Relaxed surfaces of LaOsSi (P4/nmm)

Miller indices refer to the conventional cell with roughly a = 4.2 Å, c = 7.3 Å. A slab's termination, or an adsorbate's site, needn't be the most stable one. Unless it was free, the lattice is the bulk crystal's, which may come from another functional.

A (001) slab (2 La, 2 Os and 2 Si atoms), relaxed in RPBE:
6
Lattice="4.278 0 0 0 4.278 0 0 0 20.2332" pbc="T T F"
La 3.208 3.208 7.864
Si 1.069 1.069 8.896
Os 3.208 1.069 10.117
Os 1.069 3.208 10.117
Si 3.208 3.208 11.337
La 1.069 1.069 12.369

A (001) slab with O added as an adsorbate (4 La, 1 O, 4 Os and 4 Si atoms), relaxed in RPBE with the first 8 atoms held:
13
Lattice="4.278 4.278 0 -4.278 4.278 0 0 0 20.2332" pbc="T T F"
La -1.069 3.208 6.614
La 3.208 3.208 6.614
Si 1.069 1.069 7.646
Si 1.069 5.347 7.646
Os -1.069 1.069 8.867
Os -3.208 3.208 8.867
Os 1.069 3.208 8.867
Os -1.069 5.347 8.867
Si -1.03 7.486 10.019
Si -1.079 3.208 10.09
La 1.24 5.209 11.195
La -3.038 5.486 11.195
O 2.842 3.208 11.697

A (001) slab with O added as an adsorbate (4 La, 1 O, 4 Os and 4 Si atoms), relaxed in RPBE with the first 8 atoms held:
13
Lattice="4.278 4.278 0 -4.278 4.278 0 0 0 20.2332" pbc="T T F"
La -1.069 3.208 6.614
La 3.208 3.208 6.614
Si 1.069 1.069 7.646
Si 1.069 5.347 7.646
Os -1.069 1.069 8.867
Os -3.208 3.208 8.867
Os 1.069 3.208 8.867
Os -1.069 5.347 8.867
Si 3.231 3.231 10.023
Si -1.077 3.201 10.088
La 1.243 1.243 11.224
La 1.075 5.353 11.155
O 3.011 3.011 11.709

A (001) slab with O added as an adsorbate (4 La, 1 O, 4 Os and 4 Si atoms), relaxed in RPBE with the first 8 atoms held:
13
Lattice="4.278 4.278 0 -4.278 4.278 0 0 0 20.2332" pbc="T T F"
La -1.069 3.208 6.614
La 3.208 3.208 6.614
Si 1.069 1.069 7.646
Si 1.069 5.347 7.646
Os -1.069 1.069 8.867
Os -3.208 3.208 8.867
Os 1.069 3.208 8.867
Os -1.069 5.347 8.867
Si 3.208 3.208 10.028
Si -1.069 3.208 10.09
La 1.069 1.069 11.179
La 1.069 5.347 11.179
O 3.208 3.208 11.721
